Relaxed structures from a DFT study of an adlayer of SiF on Si-terminated PtSi(011) (axes b < a < c)

They can include metastable forms and reference structures, such as a clean host or a free molecule. Learned potentials proposed many of the starting structures, and made any amorphous part.

A slab (F18Pt48Si66), relaxed in rev-vdW-DF2 with the first 48 atoms held:
132
Lattice="13.2958 0 0 -5.9615 11.8844 0 0 0 25" pbc="T T F"
Si 6.135 1.099 6
Si 12.101 1.52 6
Si 1.321 4.07 6
Si 7.286 4.491 6
Si -3.494 7.041 6
Si 2.472 7.462 6
Si 4.988 10.012 6
Si -2.342 10.433 6
Pt 3.877 0.831 6.859
Pt 8.06 2.352 6.859
Pt -0.938 3.802 6.859
Pt 3.245 5.323 6.859
Pt 7.544 6.773 6.859
Pt -1.569 8.294 6.859
Pt 2.729 9.744 6.859
Pt 6.912 11.265 6.859
Pt 10.164 0.376 7.21
Pt 1.167 1.826 7.21
Pt 5.35 3.347 7.21
Pt 9.648 4.797 7.21
Pt 0.535 6.318 7.21
Pt 4.834 7.768 7.21
Pt -4.279 9.289 7.21
Pt 0.019 10.739 7.21
Si 7.906 0.108 8.069
Si 10.422 2.658 8.069
Si 3.091 3.079 8.069
Si 5.607 5.629 8.069
Si -1.723 6.051 8.069
Si 0.793 8.601 8.069
Si 6.758 9.022 8.069
Si -4.021 11.572 8.069
Si 4.608 0.151 9.099
Si 7.124 2.701 9.099
Si -0.206 3.122 9.099
Si 2.31 5.672 9.099
Si 8.275 6.093 9.099
Si -2.505 8.643 9.099
Si 3.461 9.065 9.099
Si 5.977 11.615 9.099
Pt 0.567 0.984 9.958
Pt 4.866 2.433 9.958
Pt 9.049 3.955 9.958
Pt 0.051 5.405 9.958
Pt 4.234 6.926 9.958
Pt 8.533 8.376 9.958
Pt -0.58 9.897 9.958
Pt 3.719 11.347 9.958
Pt 11.155 1.942 10.222
Pt 5.797 9.397 10.249
Pt -3.261 10.904 10.245
Pt 6.969 0.416 10.313
Pt 6.321 4.929 10.282
Pt -2.688 6.365 10.333
Pt 1.52 7.904 10.271
Pt 2.198 3.51 10.416
Si 6.536 7.228 11.045
Si 2.868 1.322 11.092
Si -1.91 4.231 11.069
Si -0.779 7.667 11.149
Si 7.761 10.596 11.117
Si 8.926 1.649 11.153
Si 1.813 10.149 11.178
Si 4.144 4.66 11.422
Si 5.523 1.47 12.232
Si 0.763 4.673 12.185
Si 9.276 7.479 12.186
Si -0.326 1.267 12.257
Si 8.159 4.117 12.261
Si -1.513 10.216 12.293
Si 4.431 10.498 12.257
Si 3.31 6.959 12.363
Pt -3.938 9.761 12.796
Pt 10.653 0.927 12.929
Pt 5.263 8.329 12.931
Pt 5.883 3.671 13.001
Pt 0.881 6.91 12.953
Pt -1.104 3.42 13.135
Pt 7.289 6.294 13.097
Pt 0.589 11.385 13.092
Pt 3.279 0.358 13.28
Pt 1.756 2.813 13.329
Pt 10.008 5.406 13.364
Pt 2.581 9.262 13.426
Pt 6.74 10.802 13.397
Pt 8.066 1.936 13.489
Pt -1.766 8.037 13.483
Pt 3.707 4.963 14.045
Si 7.564 8.623 13.997
Si 4.059 2.457 14.18
Si -1.022 5.792 14.186
Si 2.921 11.607 14.211
Si 1.005 0.549 14.274
Si 10.081 3.03 14.328
Si 0.267 9.143 14.253
Si 5.575 6.337 14.752
Si 2.011 6.277 14.972
Si 1.328 3.546 15.543
Si 9.125 5.829 15.539
Si -0.057 11.116 15.459
Si -2.391 11.284 15.486
Si -2.493 8.955 15.609
Si 7.307 2.52 15.662
Si 2.869 8.339 15.706
Si 5.987 10.296 15.665
Si 8.701 8.069 15.985
Si 0.021 1.714 16.213
Si 7.113 4.825 16.191
Si 5.143 8.147 16.244
Si 4.184 11.73 16.187
Si 10.953 2.062 16.314
Si 5.077 2.28 16.297
Si 4.563 4.582 16.264
Si -0.075 5.425 16.297
F 2.796 0.084 16.733
F 2.482 3.389 16.737
F 10.217 5.39 16.678
F 7.205 10.641 16.705
F 0.958 11.447 16.663
F 8.191 1.967 16.924
F -1.629 8.51 16.918
F 2.049 8.982 16.936
F 0.297 6.691 17.214
F -0.758 4.484 17.408
F 3.956 5.44 17.482
F 8.089 8.189 17.469
F 3.586 11.266 17.61
F 0.409 1.238 17.7
F 4.699 1.582 17.691
F 10.672 2.61 17.798
F 7.106 4.933 17.819
F 5.361 7.85 17.813

A slab (F18Pt48Si66), relaxed in rev-vdW-DF2 with the first 48 atoms held:
132
Lattice="13.2958 0 0 -5.9615 11.8844 0 0 0 25" pbc="T T F"
Si 6.135 1.099 6
Si 12.101 1.52 6
Si 1.321 4.07 6
Si 7.286 4.491 6
Si -3.494 7.041 6
Si 2.472 7.462 6
Si 4.988 10.012 6
Si -2.342 10.433 6
Pt 3.877 0.831 6.859
Pt 8.06 2.352 6.859
Pt -0.938 3.802 6.859
Pt 3.245 5.323 6.859
Pt 7.544 6.773 6.859
Pt -1.569 8.294 6.859
Pt 2.729 9.744 6.859
Pt 6.912 11.265 6.859
Pt 10.164 0.376 7.21
Pt 1.167 1.826 7.21
Pt 5.35 3.347 7.21
Pt 9.648 4.797 7.21
Pt 0.535 6.318 7.21
Pt 4.834 7.768 7.21
Pt -4.279 9.289 7.21
Pt 0.019 10.739 7.21
Si 7.906 0.108 8.069
Si 10.422 2.658 8.069
Si 3.091 3.079 8.069
Si 5.607 5.629 8.069
Si -1.723 6.051 8.069
Si 0.793 8.601 8.069
Si 6.758 9.022 8.069
Si -4.021 11.572 8.069
Si 4.608 0.151 9.099
Si 7.124 2.701 9.099
Si -0.206 3.122 9.099
Si 2.31 5.672 9.099
Si 8.275 6.093 9.099
Si -2.505 8.643 9.099
Si 3.461 9.065 9.099
Si 5.977 11.615 9.099
Pt 0.567 0.984 9.958
Pt 4.866 2.433 9.958
Pt 9.049 3.955 9.958
Pt 0.051 5.405 9.958
Pt 4.234 6.926 9.958
Pt 8.533 8.376 9.958
Pt -0.58 9.897 9.958
Pt 3.719 11.347 9.958
Pt 2.088 3.446 10.227
Pt 5.78 9.391 10.209
Pt 6.968 0.428 10.335
Pt 11.198 1.986 10.35
Pt -2.677 6.373 10.318
Pt 1.537 7.896 10.332
Pt -3.309 10.878 10.327
Pt 6.353 4.923 10.351
Si 2.854 1.316 11.002
Si 4.082 4.631 11.041
Si -0.722 7.603 11.046
Si 8.938 1.68 11.065
Si 6.572 7.249 11.055
Si 1.742 10.176 11.241
Si 7.744 10.523 11.2
Si -1.899 4.267 11.298
Si -0.496 1.172 12.233
Si 8.094 4.266 12.23
Si 3.152 7.118 12.168
Si -1.578 10.161 12.213
Si 4.32 10.611 12.246
Si 5.521 1.754 12.259
Si 0.615 4.609 12.287
Si 9.163 7.816 12.349
Pt 5.07 8.389 12.76
Pt 1.433 2.421 12.927
Pt 3.517 0.438 13.072
Pt 10.538 1.02 13.081
Pt -1.796 7.921 13.137
Pt 7.839 1.992 13.153
Pt 3.041 4.835 13.223
Pt 10.048 5.486 13.2
Pt 7.306 6.446 13.158
Pt 0.938 6.929 13.171
Pt 0.37 11.443 13.2
Pt 5.849 3.989 13.382
Pt 6.683 10.769 13.411
Pt 2.447 9.345 13.708
Pt -3.75 9.963 13.801
Pt -1.157 3.41 13.945
Si 4.981 6.184 14.039
Si 3.707 2.686 14.053
Si 1.227 0.261 14.178
Si 9.709 3.295 14.219
Si 0.057 9.16 14.197
Si 2.635 11.755 14.183
Si -0.932 5.829 14.373
Si 6.617 8.455 14.589
Si 2.192 7.364 15.345
Si 5.496 0.164 15.37
Si 9.597 6.441 15.381
Si 2.345 5.044 15.496
Si 8.717 8.561 15.512
Si 5.593 11.15 15.566
Si 11.541 1.704 15.696
Si 6.378 3.761 15.744
Si 3.739 9.616 15.71
Si -2.381 10.697 15.659
Si 0.455 3.687 15.801
Si 4.833 7.533 15.984
Si 4.702 2.229 16.111
Si 0.638 1.382 16.167
Si 8.549 3.028 16.243
Si 9.19 0.768 16.276
Si -0.99 8.944 16.325
F 8.596 5.595 16.358
Si -1.637 6.701 16.446
F 0.66 11.599 16.495
F 3.362 4.654 16.714
F 6.127 5.063 16.679
F 1.339 7.769 16.677
F 6.437 10.711 16.888
F -3.219 11.361 16.877
F 8.745 9.024 17.058
F 2.886 9.822 17.064
F 11.318 2.42 17.158
F -0.144 4.241 17.204
F 3.899 2.025 17.49
F 4.969 7.209 17.546
F 0.788 0.948 17.697
F 8.958 3.5 17.727
F -0.392 9.416 17.743
F 9.201 0.323 17.813
F -1.521 6.26 17.983

A slab (F18Pt48Si66), relaxed in rev-vdW-DF2 with the first 48 atoms held:
132
Lattice="13.2958 0 0 -5.9615 11.8844 0 0 0 25" pbc="T T F"
Si 6.135 1.099 6
Si 12.101 1.52 6
Si 1.321 4.07 6
Si 7.286 4.491 6
Si -3.494 7.041 6
Si 2.472 7.462 6
Si 4.988 10.012 6
Si -2.342 10.433 6
Pt 3.877 0.831 6.859
Pt 8.06 2.352 6.859
Pt -0.938 3.802 6.859
Pt 3.245 5.323 6.859
Pt 7.544 6.773 6.859
Pt -1.569 8.294 6.859
Pt 2.729 9.744 6.859
Pt 6.912 11.265 6.859
Pt 10.164 0.376 7.21
Pt 1.167 1.826 7.21
Pt 5.35 3.347 7.21
Pt 9.648 4.797 7.21
Pt 0.535 6.318 7.21
Pt 4.834 7.768 7.21
Pt -4.279 9.289 7.21
Pt 0.019 10.739 7.21
Si 7.906 0.108 8.069
Si 10.422 2.658 8.069
Si 3.091 3.079 8.069
Si 5.607 5.629 8.069
Si -1.723 6.051 8.069
Si 0.793 8.601 8.069
Si 6.758 9.022 8.069
Si -4.021 11.572 8.069
Si 4.608 0.151 9.099
Si 7.124 2.701 9.099
Si -0.206 3.122 9.099
Si 2.31 5.672 9.099
Si 8.275 6.093 9.099
Si -2.505 8.643 9.099
Si 3.461 9.065 9.099
Si 5.977 11.615 9.099
Pt 0.567 0.984 9.958
Pt 4.866 2.433 9.958
Pt 9.049 3.955 9.958
Pt 0.051 5.405 9.958
Pt 4.234 6.926 9.958
Pt 8.533 8.376 9.958
Pt -0.58 9.897 9.958
Pt 3.719 11.347 9.958
Pt 11.15 1.936 10.205
Pt 5.796 9.388 10.249
Pt -3.258 10.89 10.239
Pt 6.966 0.421 10.309
Pt 6.316 4.928 10.294
Pt -2.694 6.372 10.333
Pt 1.524 7.907 10.263
Pt 2.195 3.504 10.461
Si -1.914 4.229 11.036
Si 6.533 7.222 11.044
Si 2.876 1.309 11.084
Si -0.771 7.665 11.145
Si 7.766 10.587 11.093
Si 8.917 1.654 11.156
Si 1.81 10.154 11.188
Si 4.133 4.667 11.449
Si 5.503 1.507 12.243
Si 8.115 4.115 12.244
Si 0.802 4.671 12.196
Si 9.273 7.505 12.179
Si 4.416 10.489 12.24
Si -0.307 1.245 12.282
Si -1.501 10.221 12.279
Si 3.317 6.957 12.353
Pt -3.912 9.787 12.821
Pt 10.653 0.923 12.889
Pt 0.941 6.95 12.939
Pt 5.241 8.305 12.928
Pt 5.846 3.697 13.042
Pt -1.108 3.427 13.088
Pt 7.282 6.301 13.108
Pt 0.573 11.413 13.08
Pt 3.319 0.385 13.273
Pt 9.988 5.41 13.296
Pt 6.715 10.733 13.345
Pt 8.04 1.951 13.512
Pt -1.731 8.05 13.491
Pt 2.59 9.315 13.484
Pt 1.68 2.858 13.568
Si 7.603 8.595 14.001
Pt 3.674 4.978 14.122
Si -1.05 5.779 14.077
Si 1.064 0.39 14.2
Si 4.018 2.48 14.248
Si 2.944 11.665 14.237
Si 10.071 3.034 14.263
Si 0.282 9.183 14.258
Si 5.543 6.362 14.742
Si 1.745 5.949 14.914
Si -0.042 11.174 15.444
Si 9.169 5.802 15.505
Si -2.363 11.289 15.499
Si -2.424 8.952 15.633
Si 5.991 10.27 15.623
Si 7.32 2.581 15.689
Si 3.016 8.727 15.736
Si 1.171 3.22 15.889
Si 8.776 8.042 15.987
Si 11.195 2.075 16.118
Si -0.118 5.116 16.102
F 2.123 7.223 16.139
Si 7.108 4.891 16.17
Si 4.264 11.823 16.195
Si 0.166 1.246 16.275
Si 5.087 2.321 16.347
Si 4.554 4.619 16.312
Si 5.2 8.146 16.262
F 10.276 5.306 16.613
F 7.281 10.51 16.62
F 0.953 11.601 16.638
F 2.833 0.096 16.757
F 8.272 2.093 16.928
F -1.502 8.48 16.896
F 2.412 3.465 16.951
F 2.328 9.49 16.965
F 3.999 5.493 17.54
F -0.317 5.832 17.52
F 8.141 8.122 17.466
F 11.113 2.826 17.55
F 4.714 1.61 17.738
F 3.769 11.556 17.704
F 0.273 0.788 17.814
F 7.135 5.029 17.798
F 5.392 7.887 17.84

A slab (F19Pt48Si67), relaxed in rev-vdW-DF2 with the first 48 atoms held:
134
Lattice="13.2958 0 0 -5.9615 11.8844 0 0 0 25" pbc="T T F"
Si 6.135 1.099 6
Si 12.101 1.52 6
Si 1.321 4.07 6
Si 7.286 4.491 6
Si -3.494 7.041 6
Si 2.472 7.462 6
Si 4.988 10.012 6
Si -2.342 10.433 6
Pt 3.877 0.831 6.859
Pt 8.06 2.352 6.859
Pt -0.938 3.802 6.859
Pt 3.245 5.323 6.859
Pt 7.544 6.773 6.859
Pt -1.569 8.294 6.859
Pt 2.729 9.744 6.859
Pt 6.912 11.265 6.859
Pt 10.164 0.376 7.21
Pt 1.167 1.826 7.21
Pt 5.35 3.347 7.21
Pt 9.648 4.797 7.21
Pt 0.535 6.318 7.21
Pt 4.834 7.768 7.21
Pt -4.279 9.289 7.21
Pt 0.019 10.739 7.21
Si 7.906 0.108 8.069
Si 10.422 2.658 8.069
Si 3.091 3.079 8.069
Si 5.607 5.629 8.069
Si -1.723 6.051 8.069
Si 0.793 8.601 8.069
Si 6.758 9.022 8.069
Si -4.021 11.572 8.069
Si 4.608 0.151 9.099
Si 7.124 2.701 9.099
Si -0.206 3.122 9.099
Si 2.31 5.672 9.099
Si 8.275 6.093 9.099
Si -2.505 8.643 9.099
Si 3.461 9.065 9.099
Si 5.977 11.615 9.099
Pt 0.567 0.984 9.958
Pt 4.866 2.433 9.958
Pt 9.049 3.955 9.958
Pt 0.051 5.405 9.958
Pt 4.234 6.926 9.958
Pt 8.533 8.376 9.958
Pt -0.58 9.897 9.958
Pt 3.719 11.347 9.958
Pt 2.101 3.433 10.22
Pt 6.976 0.426 10.343
Pt 11.206 2.014 10.324
Pt 6.356 4.918 10.342
Pt -2.664 6.355 10.308
Pt 1.554 7.92 10.339
Pt 5.774 9.395 10.263
Pt -3.318 10.886 10.334
Si 4.088 4.628 11.018
Si 6.511 7.268 11.041
Si 2.868 1.308 11.096
Si 8.949 1.666 11.084
Si -0.717 7.622 11.087
Si 7.676 10.643 11.199
Si -1.87 4.263 11.301
Si 1.786 10.188 11.267
Si 9.216 7.569 12.119
Si -0.47 1.24 12.239
Si 8.123 4.211 12.222
Si 3.276 7.188 12.21
Si -1.548 10.233 12.205
Si 5.505 1.725 12.318
Si 0.67 4.683 12.283
Si 4.426 10.605 12.284
Pt 1.462 2.491 12.912
Pt 10.57 1.047 13.003
Pt -3.974 9.794 13.013
Pt 7.276 6.354 13.056
Pt 5.189 8.436 13.058
Pt 7.9 1.994 13.218
Pt 3.105 4.852 13.201
Pt 10.081 5.504 13.15
Pt 1.017 6.995 13.155
Pt 0.452 11.485 13.215
Pt 3.383 0.359 13.328
Pt -1.749 7.976 13.254
Pt 5.877 3.966 13.4
Pt 6.711 10.9 13.532
Pt 2.502 9.39 13.721
Pt -1.131 3.55 13.908
Si 3.75 2.677 14.11
Si 4.99 6.154 14.104
Si 7.46 8.533 14.124
Si 9.75 3.348 14.242
Si 0.117 9.25 14.151
Si 1.15 0.457 14.268
Si 2.828 11.773 14.26
Si -0.869 5.943 14.378
Si -3.325 8.857 15.15
Si 9.615 6.552 15.277
Si 2.378 5.12 15.445
Si 2.128 7.445 15.386
Si 5.917 0.394 15.458
Si -2.111 11.259 15.524
Si 3.822 9.426 15.745
Si 11.538 1.963 15.838
Si 0.445 3.885 15.81
Si 6.437 3.908 15.775
Si 5.941 10.478 15.792
Si 0.554 1.587 16.246
Si 4.814 2.374 16.169
F 8.421 5.987 16.222
Si 4.737 7.207 16.213
Si -1.024 9.107 16.196
Si 9.387 0.933 16.301
Si 8.572 3.14 16.281
Si 6.757 8.372 16.392
F -4.177 9.566 16.389
Si -1.668 6.841 16.458
F 0.972 11.765 16.634
F 3.325 4.579 16.669
F 1.258 7.835 16.711
F 6.161 5.148 16.811
F -2.964 11.77 16.798
F 3.013 9.781 17.105
F 6.139 11.42 17.117
F 11.318 2.941 17.151
F -0.06 4.578 17.195
F 4.176 2.132 17.621
F 0.907 1.153 17.744
F 8.952 3.836 17.685
F 4.233 6.781 17.685
F -0.668 9.695 17.654
F 9.434 0.37 17.8
F 7.527 8.054 17.76
F -1.622 6.471 18.012

A slab (F19Pt48Si67), relaxed in rev-vdW-DF2 with the first 48 atoms held:
134
Lattice="13.2958 0 0 -5.9615 11.8844 0 0 0 25" pbc="T T F"
Si 6.135 1.099 6
Si 12.101 1.52 6
Si 1.321 4.07 6
Si 7.286 4.491 6
Si -3.494 7.041 6
Si 2.472 7.462 6
Si 4.988 10.012 6
Si -2.342 10.433 6
Pt 3.877 0.831 6.859
Pt 8.06 2.352 6.859
Pt -0.938 3.802 6.859
Pt 3.245 5.323 6.859
Pt 7.544 6.773 6.859
Pt -1.569 8.294 6.859
Pt 2.729 9.744 6.859
Pt 6.912 11.265 6.859
Pt 10.164 0.376 7.21
Pt 1.167 1.826 7.21
Pt 5.35 3.347 7.21
Pt 9.648 4.797 7.21
Pt 0.535 6.318 7.21
Pt 4.834 7.768 7.21
Pt -4.279 9.289 7.21
Pt 0.019 10.739 7.21
Si 7.906 0.108 8.069
Si 10.422 2.658 8.069
Si 3.091 3.079 8.069
Si 5.607 5.629 8.069
Si -1.723 6.051 8.069
Si 0.793 8.601 8.069
Si 6.758 9.022 8.069
Si -4.021 11.572 8.069
Si 4.608 0.151 9.099
Si 7.124 2.701 9.099
Si -0.206 3.122 9.099
Si 2.31 5.672 9.099
Si 8.275 6.093 9.099
Si -2.505 8.643 9.099
Si 3.461 9.065 9.099
Si 5.977 11.615 9.099
Pt 0.567 0.984 9.958
Pt 4.866 2.433 9.958
Pt 9.049 3.955 9.958
Pt 0.051 5.405 9.958
Pt 4.234 6.926 9.958
Pt 8.533 8.376 9.958
Pt -0.58 9.897 9.958
Pt 3.719 11.347 9.958
Pt 2.101 3.433 10.22
Pt 6.976 0.426 10.343
Pt 11.206 2.014 10.324
Pt 6.356 4.918 10.342
Pt -2.664 6.355 10.308
Pt 1.554 7.921 10.339
Pt 5.774 9.396 10.263
Pt -3.318 10.886 10.334
Si 4.088 4.628 11.018
Si 6.511 7.268 11.041
Si 2.868 1.308 11.097
Si 8.949 1.666 11.084
Si -0.718 7.622 11.087
Si 7.676 10.643 11.199
Si -1.87 4.263 11.301
Si 1.786 10.188 11.267
Si 9.216 7.569 12.119
Si -0.47 1.24 12.239
Si 8.122 4.211 12.222
Si 3.275 7.188 12.21
Si -1.548 10.233 12.205
Si 5.504 1.726 12.318
Si 0.67 4.683 12.283
Si 4.426 10.605 12.284
Pt 1.462 2.492 12.912
Pt 10.57 1.047 13.002
Pt -3.974 9.794 13.012
Pt 7.276 6.354 13.057
Pt 5.189 8.436 13.058
Pt 7.9 1.994 13.218
Pt 3.106 4.853 13.202
Pt 10.081 5.504 13.15
Pt 1.017 6.995 13.154
Pt 0.452 11.485 13.215
Pt 3.382 0.359 13.329
Pt -1.749 7.977 13.254
Pt 5.877 3.966 13.4
Pt 6.711 10.9 13.533
Pt 2.502 9.39 13.721
Pt -1.132 3.55 13.907
Si 3.749 2.677 14.109
Si 4.99 6.154 14.104
Si 7.46 8.533 14.125
Si 9.75 3.348 14.242
Si 0.117 9.251 14.15
Si 1.149 0.457 14.268
Si 2.828 11.773 14.259
Si -0.869 5.944 14.377
Si -3.325 8.858 15.149
Si 9.615 6.552 15.277
Si 2.378 5.12 15.446
Si 2.128 7.444 15.386
Si 5.917 0.395 15.457
Si -2.111 11.26 15.524
Si 3.822 9.424 15.745
Si 11.537 1.964 15.839
Si 0.444 3.885 15.81
Si 6.437 3.908 15.775
Si 5.942 10.477 15.792
Si 0.553 1.588 16.246
Si 4.814 2.374 16.169
F 8.423 5.986 16.224
Si 4.738 7.206 16.214
Si -1.023 9.108 16.196
Si 9.387 0.932 16.301
Si 8.571 3.139 16.282
Si 6.757 8.371 16.393
F -4.177 9.569 16.387
Si -1.667 6.843 16.457
F 0.972 11.768 16.635
F 3.324 4.579 16.67
F 1.257 7.834 16.711
F 6.162 5.148 16.812
F -2.962 11.771 16.799
F 3.013 9.78 17.105
F 6.141 11.42 17.117
F 11.317 2.942 17.152
F -0.061 4.578 17.195
F 4.177 2.132 17.621
F 0.909 1.154 17.743
F 8.949 3.833 17.687
F 4.232 6.781 17.685
F -0.668 9.696 17.655
F 9.433 0.369 17.8
F 7.529 8.054 17.761
F -1.62 6.472 18.011

A slab (F19Pt48Si67), relaxed in rev-vdW-DF2 with the first 48 atoms held:
134
Lattice="13.2958 0 0 -5.9615 11.8844 0 0 0 25" pbc="T T F"
Si 6.135 1.099 6
Si 12.101 1.52 6
Si 1.321 4.07 6
Si 7.286 4.491 6
Si -3.494 7.041 6
Si 2.472 7.462 6
Si 4.988 10.012 6
Si -2.342 10.433 6
Pt 3.877 0.831 6.859
Pt 8.06 2.352 6.859
Pt -0.938 3.802 6.859
Pt 3.245 5.323 6.859
Pt 7.544 6.773 6.859
Pt -1.569 8.294 6.859
Pt 2.729 9.744 6.859
Pt 6.912 11.265 6.859
Pt 10.164 0.376 7.21
Pt 1.167 1.826 7.21
Pt 5.35 3.347 7.21
Pt 9.648 4.797 7.21
Pt 0.535 6.318 7.21
Pt 4.834 7.768 7.21
Pt -4.279 9.289 7.21
Pt 0.019 10.739 7.21
Si 7.906 0.108 8.069
Si 10.422 2.658 8.069
Si 3.091 3.079 8.069
Si 5.607 5.629 8.069
Si -1.723 6.051 8.069
Si 0.793 8.601 8.069
Si 6.758 9.022 8.069
Si -4.021 11.572 8.069
Si 4.608 0.151 9.099
Si 7.124 2.701 9.099
Si -0.206 3.122 9.099
Si 2.31 5.672 9.099
Si 8.275 6.093 9.099
Si -2.505 8.643 9.099
Si 3.461 9.065 9.099
Si 5.977 11.615 9.099
Pt 0.567 0.984 9.958
Pt 4.866 2.433 9.958
Pt 9.049 3.955 9.958
Pt 0.051 5.405 9.958
Pt 4.234 6.926 9.958
Pt 8.533 8.376 9.958
Pt -0.58 9.897 9.958
Pt 3.719 11.347 9.958
Pt 2.101 3.44 10.23
Pt 5.759 9.387 10.237
Pt 6.351 4.926 10.345
Pt -2.667 6.354 10.315
Pt 1.554 7.92 10.341
Pt -3.318 10.884 10.322
Pt 6.969 0.423 10.356
Pt 11.196 1.992 10.38
Si 6.505 7.27 11.043
Si 2.882 1.315 11.077
Si 8.942 1.669 11.056
Si 4.089 4.619 11.059
Si -0.717 7.617 11.086
Si 7.678 10.625 11.138
Si -1.855 4.261 11.288
Si 1.757 10.193 11.285
Si 9.186 7.605 12.128
Si -0.433 1.238 12.193
Si 8.093 4.209 12.215
Si 3.261 7.157 12.215
Si -1.532 10.214 12.2
Si 5.532 1.718 12.318
Si 0.747 4.718 12.269
Si 4.387 10.647 12.307
Pt 1.483 2.474 12.923
Pt 5.145 8.426 13.017
Pt -3.967 9.857 13.031
Pt 10.028 5.535 13.143
Pt 7.261 6.367 13.074
Pt 7.885 1.966 13.159
Pt 1.018 7.057 13.165
Pt -1.807 7.975 13.227
Pt 3.512 0.377 13.262
Pt 10.683 1.156 13.28
Pt 3.107 4.832 13.269
Pt 0.432 11.471 13.305
Pt 5.854 3.97 13.413
Pt 6.658 10.863 13.419
Pt 2.46 9.464 13.704
Pt -1.097 3.684 13.753
Si 1.253 0.312 14.134
Si 9.738 3.35 14.143
Si 4.985 6.165 14.128
Si 7.421 8.554 14.108
Si 3.796 2.656 14.194
Si 0.051 9.229 14.195
Si 2.814 11.825 14.342
Si -0.846 6.003 14.363
Si -3.426 8.942 15.185
Si 11.873 1.771 15.296
Si 9.623 6.609 15.293
Si 2.054 7.461 15.415
Si 2.314 5.126 15.504
Si -1.941 11.452 15.463
Si 0.393 3.789 15.74
Si 3.796 9.341 15.718
Si 5.854 10.453 15.681
Si 6.26 0.184 15.819
Si 6.482 3.888 15.759
Si 0.785 1.49 16.087
Si 8.671 3.23 16.199
F 8.378 6.027 16.168
Si 4.8 7.194 16.242
Si -1.229 9.126 16.212
Si 4.928 2.255 16.267
F -4.273 9.803 16.327
Si -1.635 6.807 16.448
Si 6.774 8.44 16.414
Si 8.383 0.941 16.452
F 11.011 2.142 16.629
F 3.109 0.087 16.711
F 3.247 4.551 16.715
F 1.221 7.895 16.748
F 6.105 5.11 16.798
F 0.63 10.788 16.84
F 5.789 11.608 16.839
F -0.373 4.163 17.125
F 3.139 9.784 17.135
F 9.274 3.916 17.526
F 0.797 0.974 17.602
F 4.238 6.759 17.688
F 7.644 8.13 17.724
F 4.323 2.219 17.754
F -1.342 9.554 17.771
F 8.889 0.471 17.897
F -1.428 6.355 17.966

A slab (F20Pt48Si68), relaxed in rev-vdW-DF2 with the first 48 atoms held:
136
Lattice="13.2958 0 0 -5.9615 11.8844 0 0 0 25" pbc="T T F"
Si 6.135 1.099 6
Si 12.101 1.52 6
Si 1.321 4.07 6
Si 7.286 4.491 6
Si -3.494 7.041 6
Si 2.472 7.462 6
Si 4.988 10.012 6
Si -2.342 10.433 6
Pt 3.877 0.831 6.859
Pt 8.06 2.352 6.859
Pt -0.938 3.802 6.859
Pt 3.245 5.323 6.859
Pt 7.544 6.773 6.859
Pt -1.569 8.294 6.859
Pt 2.729 9.744 6.859
Pt 6.912 11.265 6.859
Pt 10.164 0.376 7.21
Pt 1.167 1.826 7.21
Pt 5.35 3.347 7.21
Pt 9.648 4.797 7.21
Pt 0.535 6.318 7.21
Pt 4.834 7.768 7.21
Pt -4.279 9.289 7.21
Pt 0.019 10.739 7.21
Si 7.906 0.108 8.069
Si 10.422 2.658 8.069
Si 3.091 3.079 8.069
Si 5.607 5.629 8.069
Si -1.723 6.051 8.069
Si 0.793 8.601 8.069
Si 6.758 9.022 8.069
Si -4.021 11.572 8.069
Si 4.608 0.151 9.099
Si 7.124 2.701 9.099
Si -0.206 3.122 9.099
Si 2.31 5.672 9.099
Si 8.275 6.093 9.099
Si -2.505 8.643 9.099
Si 3.461 9.065 9.099
Si 5.977 11.615 9.099
Pt 0.567 0.984 9.958
Pt 4.866 2.433 9.958
Pt 9.049 3.955 9.958
Pt 0.051 5.405 9.958
Pt 4.234 6.926 9.958
Pt 8.533 8.376 9.958
Pt -0.58 9.897 9.958
Pt 3.719 11.347 9.958
Pt 6.929 0.466 10.255
Pt 11.131 1.971 10.343
Pt 2.131 3.413 10.278
Pt 6.378 4.954 10.342
Pt -2.689 6.373 10.274
Pt 5.798 9.359 10.259
Pt -3.267 10.867 10.324
Pt 1.516 7.894 10.356
Si 1.724 10.215 11.041
Si 7.768 10.576 11.029
Si 8.87 1.695 11.143
Si 4.145 4.624 11.056
Si -0.745 7.593 11.135
Si 2.911 1.28 11.173
Si -1.909 4.261 11.207
Si 6.543 7.247 11.228
Si -0.476 1.257 12.153
Si 7.979 4.273 12.245
Si 3.28 7.174 12.207
Si -1.585 10.178 12.17
Si 4.362 10.654 12.238
Si 5.498 1.806 12.3
Si 0.566 4.77 12.345
Si 9.158 7.648 12.27
Pt 1.491 2.443 13.01
Pt 2.87 4.896 12.976
Pt 9.984 5.495 13.01
Pt 5.183 8.508 13.015
Pt 0.356 11.455 12.974
Pt 2.437 9.37 13.116
Pt 6.694 10.885 13.085
Pt 5.622 4.075 13.207
Pt -3.866 9.908 13.19
Pt 10.555 1.026 13.292
Pt -1.754 7.971 13.298
Pt 7.8 2 13.361
Pt -1.172 3.408 13.357
Pt 3.635 0.55 13.488
Pt 1.027 6.896 13.544
Pt 7.164 6.519 13.555
Si 1.302 0.194 14.117
Si 9.792 3.269 14.115
Si 2.664 11.65 14.105
Si 3.663 2.894 14.235
Si 0.3 9.168 14.245
Si 7.365 8.889 14.334
Si 4.857 7.028 14.79
Si 8.943 5.991 15.149
Si -0.89 11.329 15.122
Si 0.453 2.668 15.213
Si 2.713 6.199 15.207
Si -0.756 6.9 15.171
Si 11.721 1.274 15.34
Si -2.438 9.464 15.275
Si 6.693 4.906 15.445
Si 6.934 2.511 15.555
F 9.279 7.346 16.022
Si 0.192 0.01 16.167
Si 3.462 4.168 16.28
Si 9.862 4.174 16.271
F 3.18 9.335 16.289
Si 2.692 10.874 16.342
F -3.566 9.863 16.375
F 7.953 1.767 16.621
F 10.933 1.885 16.642
F 2.08 6.845 16.575
Si 6.982 8.722 16.746
Si 5.978 6.611 16.824
Si -0.455 8.769 16.752
Si -1.537 5.423 16.873
Si 0.445 10.925 17.009
Si 5.164 2.785 17.128
F 5.739 9.684 17.124
Si 1.239 1.793 17.295
F 3.685 11.577 17.374
F -0.267 4.717 17.536
F 2.421 4.043 17.57
F 9.155 3.8 17.667
F -2.324 11.65 17.892
F -2.202 6.32 18.027
F 8 8.967 17.953
Si 3.455 1.36 18.05
F 5.038 6.338 18.108
F -0.087 7.993 18.128
F 6.014 3.236 18.433
F 0.295 11.795 18.364
F 0.371 2.293 18.55
F 3.454 1.661 19.621
